Relaxed surfaces of ReAu11Bi6Sb12Te6 (P-3)

Miller indices refer to the conventional cell with roughly a = 9.7 Å, c = 11.7 Å. A slab's termination, or an adsorbate's site, needn't be the most stable one. Unless it was free, the lattice is the bulk crystal's, which may come from another functional.

A (01-11) slab (22 Au, 12 Bi, 2 Re, 24 Sb and 12 Te atoms), relaxed in r2SCAN with the first 28 atoms held:
72
Lattice="9.7258 0 0 -4.8629 14.3474 0 0 0 27.8801" pbc="T T F"
Sb 2.572 3.862 11.536
Sb 3.774 7.251 11.489
Au 2.424 1.02 11.837
Au 7.259 0.977 11.777
Te 6.091 8.942 12.08
Sb -2.425 12.555 12.058
Te 8.498 3.395 12.634
Bi 0 6.999 12.647
Au 4.863 11.456 12.884
Au -0.043 11.378 12.96
Sb 6.066 4.969 13.062
Bi 4.863 1.456 13.199
Te 2.407 10.19 13.801
Sb 3.664 13.815 13.796
Au -2.431 7.417 14.079
Au 2.431 7.417 14.079
Sb 1.199 1.019 14.362
Te 2.456 4.644 14.356
Bi 0 13.378 14.958
Sb -1.203 9.865 15.095
Au 4.906 3.457 15.197
Au 0 3.378 15.274
Bi 4.863 7.835 15.51
Te -3.635 11.439 15.524
Sb 7.288 2.279 16.099
Te -1.228 5.893 16.077
Au 2.439 13.814 16.32
Au -2.396 13.858 16.38
Te 3.563 14.067 6.569
Sb 2.206 11.744 7.572
Bi -0.898 4.086 7.881
Au 7.51 1.633 8.16
Sb 3.382 4.691 8.313
Te 1.243 6.679 8.513
Bi 4.85 7.398 8.518
Au 4.743 12.614 8.573
Au -0.114 12.382 8.701
Au 1.339 2.803 8.958
Te 3.441 1.026 9.163
Sb -2.583 11.52 9.242
Au -2.482 8.743 9.492
Au 2.469 8.826 9.649
Sb 7.326 5.932 9.792
Sb 5.788 2.642 9.893
Bi -0.012 0.59 10.233
Sb 3.429 11.216 10.456
Re 4.889 5.053 10.576
Au 0.14 4.985 10.683
Bi -0.055 9.463 10.763
Sb 1.211 12.945 10.993
Sb 1.13 7.525 16.596
Sb 2.26 10.948 16.663
Sb 3.489 1.962 17.086
Bi 4.984 5.38 17.298
Au 4.853 9.932 17.529
Re -0.036 9.723 17.587
Sb 1.23 3.709 17.698
Bi 4.853 14.156 17.961
Sb -2.38 8.626 18.189
Sb -1.168 12.109 18.204
Au 2.459 5.998 18.534
Au 7.433 5.843 18.684
Sb 7.403 3.093 18.949
Te 0.951 13.833 19.141
Au 4.889 2.045 19.428
Te 3.668 8.37 19.536
Au 0.12 2.137 19.599
Bi -3.887 11.722 19.553
Bi 0.107 7.422 19.68
Sb 1.385 10.123 19.851
Sb 3.835 4.358 20.391
Te 2.351 2.086 21.102

A (01-11) slab (22 Au, 12 Bi, 2 Re, 24 Sb and 12 Te atoms), relaxed in r2SCAN with the first 25 atoms held:
72
Lattice="9.7258 0 0 -4.8629 14.3474 0 0 0 27.5611" pbc="T T F"
Sb 1.239 12.901 11.245
Sb 2.572 3.862 11.819
Sb 3.774 7.251 11.772
Au 2.424 1.02 12.12
Au 7.259 0.977 12.06
Sb -2.425 12.555 12.341
Te 6.091 8.942 12.363
Te 8.498 3.395 12.917
Bi 0 6.999 12.93
Au -0.043 11.378 13.243
Au 4.863 11.456 13.167
Sb 6.066 4.969 13.345
Bi 4.863 1.456 13.482
Te 2.407 10.19 14.085
Sb 3.664 13.815 14.079
Au -2.431 7.417 14.362
Au 2.431 7.417 14.362
Sb 1.199 1.019 14.645
Te 2.456 4.644 14.639
Bi 0 13.378 15.241
Sb -1.203 9.865 15.378
Au 4.906 3.457 15.48
Au 0 3.378 15.557
Bi 4.863 7.835 15.793
Te -3.635 11.439 15.807
Te 7.216 4.859 7.352
Te 2.548 13.956 7.597
Sb -0.87 8.454 7.668
Sb 1.18 10.458 7.84
Au 7.282 2.231 7.966
Bi 4.864 8.817 8.214
Sb 4.612 5.814 8.39
Bi 0.34 3.246 8.697
Te 1.154 6.833 8.768
Au 0.07 12.761 8.808
Au 4.742 12.907 8.857
Au 3.07 3.668 8.986
Te 3.673 0.867 9.465
Sb -2.537 11.796 9.47
Au -2.491 8.917 9.814
Au 2.532 8.984 9.878
Sb 7.256 5.954 10.115
Sb 5.859 2.567 10.266
Bi 0.032 0.815 10.546
Sb 3.617 11.305 10.738
Au 0.071 4.992 10.926
Re 4.884 4.954 10.957
Bi -0.01 9.448 11.159
Te -1.273 5.846 16.255
Au -2.453 13.856 16.626
Sb 7.353 2.333 16.695
Sb 0.989 7.581 16.743
Au 2.467 13.797 16.735
Sb 2.202 10.957 16.923
Sb 3.505 1.933 17.397
Bi 4.891 5.336 17.646
Au 4.723 9.946 17.735
Re -0.064 9.753 17.79
Sb 1.35 3.704 18.02
Bi 4.94 13.824 18.327
Sb -1.146 12.139 18.499
Au 2.425 6.173 18.614
Sb -2.485 8.93 18.638
Au 7.284 6.213 18.901
Au 5.419 1.768 19.194
Au -0.227 1.982 19.342
Te 1.232 13.543 19.422
Sb 7.337 3.557 19.45
Bi 0.073 7.437 19.802
Te 3.604 8.455 19.79
Sb 1.251 10.164 20.123
Bi -3.725 11.326 20.074

A (10-11) slab (22 Au, 12 Bi, 2 Re, 24 Sb and 12 Te atoms), relaxed in r2SCAN with the first 36 atoms held:
72
Lattice="9.7258 0 0 4.8629 14.3474 0 0 0 26.5731" pbc="T T F"
Bi 9.726 3.261 10.605
Sb 8.637 9.34 10.569
Te 3.635 4.557 10.704
Bi 4.863 8.161 10.69
Bi 9.726 12.892 10.652
Sb 13.389 14.132 10.706
Au 7.259 2.172 11.513
Au 2.431 6.93 11.532
Au 7.294 6.93 11.532
Au 7.33 11.688 11.55
Au 12.165 11.732 11.49
Au 2.424 2.129 11.573
Bi 4.863 0.969 12.411
Bi 9.726 5.7 12.373
Te 10.954 9.303 12.36
Sb 6.062 14.076 12.357
Sb 5.952 4.521 12.494
Bi 4.863 10.6 12.458
Te 8.498 2.109 14.079
Te 7.27 8.055 14.081
Sb 8.487 11.666 14.106
Sb 12.15 12.816 14.094
Sb 2.572 3.298 14.181
Sb 3.66 6.725 14.175
Re 4.863 4.458 14.941
Au 9.726 4.458 14.941
Au 4.82 9.224 14.949
Au 4.863 13.942 14.882
Au 9.769 14.039 14.933
Au 9.726 9.321 14.999
Sb 6.066 2.191 15.707
Sb 7.154 5.618 15.701
Te 2.456 0.861 15.801
Te 10.953 6.806 15.803
Sb 12.164 10.447 15.788
Sb 6.102 11.597 15.776
Sb 2.765 3.678 7.171
Te 3.958 7.248 7.208
Te 12.347 13.265 7.208
Sb 7.754 8.542 7.326
Sb 8.955 2.485 7.387
Sb 8.989 11.903 7.544
Au 5.095 4.823 8.084
Au 10.188 4.837 8.148
Au 5.129 9.554 8.094
Au 0.208 0.089 8.242
Au 5.136 0.104 8.178
Re 9.894 9.581 8.374
Sb 12.282 10.75 8.621
Te 7.579 5.967 8.716
Sb 11.22 7.3 8.731
Te 6.289 11.932 8.714
Sb 2.67 1.284 8.8
Sb 6.372 2.47 8.759
Sb 3.98 4.611 17.511
Bi 10.002 3.525 17.731
Bi 5.127 8.231 17.672
Sb 8.848 9.385 17.72
Bi 9.98 13.044 17.688
Te 13.687 14.222 17.931
Au 7.476 2.285 18.202
Au 7.684 6.965 18.193
Au 7.488 11.803 18.223
Au 2.776 2.241 18.293
Au 2.679 6.989 18.278
Au 12.494 11.702 18.275
Te 6.456 4.656 19.17
Sb 11.374 9.354 19.181
Sb 6.556 14.185 19.233
Bi 5.121 1.218 19.403
Bi 5.165 10.679 19.426
Bi 10.006 5.992 19.495

A (11-21) slab (33 Au, 18 Bi, 3 Re, 36 Sb and 18 Te atoms), relaxed in r2SCAN with the first 38 atoms held:
108
Lattice="15.1491 0 0 -5.783 14.0018 0 0 0 27.9769" pbc="T T F"
Au 4.683 1.934 11.746
Au 9.366 8.935 11.746
Bi 0.643 9.703 12.324
Sb -3.07 9.839 12.344
Sb -0.827 13.113 12.449
Sb -4.422 13.171 12.41
Au 9.289 0.542 12.455
Au -1.265 7.621 12.457
Bi 12.061 5.444 12.631
Te 2.065 1.997 12.698
Sb 13.377 2.009 12.674
Sb 0.589 5.511 12.71
Au 3.255 6.232 13.205
Au 7.988 13.289 13.23
Te 5.944 6.976 13.786
Bi 9.751 6.989 13.795
Sb 4.498 10.53 13.804
Te 8.309 10.512 13.785
Au 7.805 4.913 13.988
Re -2.661 11.913 13.988
Bi 5.859 2.836 14.182
Te 9.666 2.849 14.191
Te 1.519 13.315 14.192
Sb 5.329 13.297 14.173
Au 1.839 10.538 14.747
Au 12.355 3.593 14.772
Sb -0.128 4.315 15.267
Bi 3.549 4.381 15.346
Te -1.604 7.828 15.279
Sb 2.233 7.816 15.303
Au 1.726 2.204 15.52
Au 6.321 9.283 15.522
Sb 10.654 10.714 15.528
Sb -0.9 10.656 15.567
Sb -2.252 13.988 15.633
Bi 14.967 0.122 15.653
Au 6.244 0.89 16.231
Au 10.927 7.891 16.231
Sb 5.72 3.611 7.841
Sb 7.671 7.539 7.902
Bi 8.612 4.505 7.971
Bi 0.412 13.444 7.982
Sb 4.039 13.881 8.143
Au 7.883 1.779 8.244
Sb 4.173 7.001 8.205
Te 4.228 9.959 8.159
Sb 1.319 9.659 8.423
Au 7.012 9.983 8.893
Au 12.298 0.57 8.979
Te -0.221 1.218 9.015
Bi 4.001 1.337 9.047
Au 1.521 7.049 9.084
Te -2.051 11.636 9.075
Au -2.952 9.15 9.236
Te 1.951 4.38 9.303
Sb 13.167 4.534 9.335
Re 6.241 5.815 9.42
Te 10.165 7.423 9.556
Bi 9.589 10.902 9.569
Au -4.076 13.42 9.597
Sb -1.108 7.219 9.717
Au 10.563 4.704 10.272
Au 0.593 11.71 10.278
Bi 6.99 12.356 10.64
Sb 3.227 12.547 10.564
Sb 11.033 2.054 10.851
Te 7.314 1.834 11.017
Au -0.001 3.31 11.015
Sb 4.321 4.689 10.998
Sb 6.688 7.984 11.065
Au 4.919 10.359 11.059
Sb 7.924 4.668 11.193
Bi 3.059 8.221 11.242
Bi 12.583 1.629 16.743
Sb 11.046 5.119 16.67
Sb 7.632 5.185 16.82
Sb 8.919 1.802 16.929
Au 4.865 13.542 16.905
Au 0.435 6.547 16.962
Te 8.298 8.004 17.046
Sb 4.537 7.875 17.111
Bi 2.73 11.684 17.234
Sb 6.572 11.33 17.335
Au 4.921 5.245 17.705
Au 9.222 12.09 17.694
Te 5.412 2.55 18.279
Sb 1.592 2.594 18.274
Re 9.458 3.933 18.427
Au -1.269 10.631 18.371
Bi 0.282 13.017 18.564
Au 3.518 0.711 18.684
Sb 2.336 5.339 18.731
Bi -3.387 8.667 18.855
Te 0.588 8.718 18.934
Au 3.15 9.431 18.871
Au -1.02 2.598 18.973
Te -3.32 12.317 18.973
Te -1.021 5.292 19.063
Au 11.499 5.903 19.258
Sb 8.373 13.974 19.643
Sb 11.437 2.735 19.712
Au 7.316 7.974 19.685
Te 5.524 13.755 19.659
Sb 5.594 10.073 19.754
Bi 9.267 10.153 19.849
Sb 7.547 3.25 20.211
Sb 9.007 5.91 20.329
Bi 5.711 5.748 20.408

A (20-21) slab (33 Au, 18 Bi, 3 Re, 36 Sb and 18 Te atoms), relaxed in r2SCAN with the first 36 atoms held:
108
Lattice="9.7258 0 0 4.8629 24.7094 0 0 0 25.9691" pbc="T T F"
Sb 12.15 15.848 11.219
Bi 9.726 8.533 11.529
Sb 8.487 14.746 11.548
Sb 8.526 2.388 11.559
Au 2.424 4.88 11.745
Au 7.259 4.905 11.676
Au 4.863 17.148 11.666
Au 9.769 17.255 11.688
Sb 10.929 19.871 11.743
Bi 4.863 1.181 11.849
Sb 5.952 7.433 11.971
Te 7.319 18.618 12.2
Te 7.27 11.268 12.52
Sb 8.637 22.453 12.749
Bi 4.863 3.996 12.87
Au 2.467 0.272 13.044
Au 7.302 0.297 12.975
Sb 3.66 10.016 12.977
Au 4.82 12.631 13.032
Au 9.726 12.739 13.054
Sb 1.199 2.789 13.161
Sb 6.102 15.14 13.172
Bi 4.863 21.353 13.191
Sb 12.164 14.038 13.501
Sb 2.572 6.723 13.929
Te 8.498 5.553 14.159
Te 3.635 17.893 14.199
Bi 4.863 24.185 14.218
Re 4.863 8.048 14.34
Au 9.726 8.048 14.34
Au 7.294 20.403 14.34
Au 12.157 20.403 14.34
Te 10.953 10.543 14.52
Bi 9.726 16.62 14.461
Te 10.954 22.912 14.481
Sb 7.154 9.373 14.75
Bi 9.53 14.613 7.547
Sb 3.252 15.959 7.465
Sb 2.781 5.769 7.645
Sb 9.041 4.206 7.722
Bi 13.615 22.351 7.759
Te 7.484 8.103 7.894
Au 10.004 6.914 7.981
Sb 10.985 9.476 7.972
Au 5.37 6.489 8.132
Au 12.008 18.337 8.259
Sb 11.037 20.893 8.299
Te 7.652 0.335 8.435
Bi 9.438 17.354 8.782
Au 6.813 18.412 8.823
Bi 4.79 10.192 8.937
Sb 8.618 11.214 8.874
Sb 5.679 16.033 9.016
Au 5.133 1.895 9.105
Au 10.009 2.086 9.13
Sb 6.483 4.239 9.063
Au 7.349 13.803 9.145
Au 11.897 14.1 9.066
Sb 8.846 24.057 9.11
Sb 2.691 3.369 9.345
Sb 7.42 20.722 9.997
Bi 4.75 12.982 10.098
Te 3.496 7.048 10.266
Te 3.803 19.329 10.324
Au 7.193 9.393 10.423
Re 9.752 21.903 10.36
Au 4.905 22.02 10.388
Te 6.302 24.557 10.379
Au 2.451 9.608 10.482
Te 10.837 12.055 10.501
Bi 9.695 5.633 10.566
Sb 12.08 23.251 10.753
Sb 7.135 1.865 15.282
Bi 9.705 19.496 15.404
Au 9.554 3.324 15.599
Au 7.238 15.529 15.646
Sb 6.341 18.142 15.58
Sb 3.375 0.719 15.677
Au 4.851 3.288 15.707
Sb 5.927 6.037 15.661
Sb 8.847 13.262 15.694
Au 12.187 15.747 15.703
Bi 5.251 12.803 15.945
Te 2.457 4.593 16.199
Sb 4.267 9.454 16.595
Au 2.992 7.184 16.721
Au 2.726 11.685 16.834
Te 6.704 21.954 16.785
Sb 0.709 0.978 16.865
Au 7.678 11.156 16.866
Re 4.07 18.287 16.968
Sb 12.784 20.725 17.068
Au 13.943 23.235 17.118
Au 9.23 23.277 17.059
Bi 10.114 8.068 17.264
Sb 6.733 0.046 17.499
Sb 11.102 13.898 17.475
Au 7.555 6.767 17.82
Bi 4.941 15.776 17.823
Sb 11.559 17.357 17.912
Au 8.851 18.598 18.09
Te 8.545 4.309 18.151
Bi 5.998 2.903 18.338
Te 7.977 16.05 18.256
Sb 6.087 19.419 18.336
Te 6.529 9.166 18.418
Bi 10.066 10.878 18.394
Te 10.142 21.002 18.453
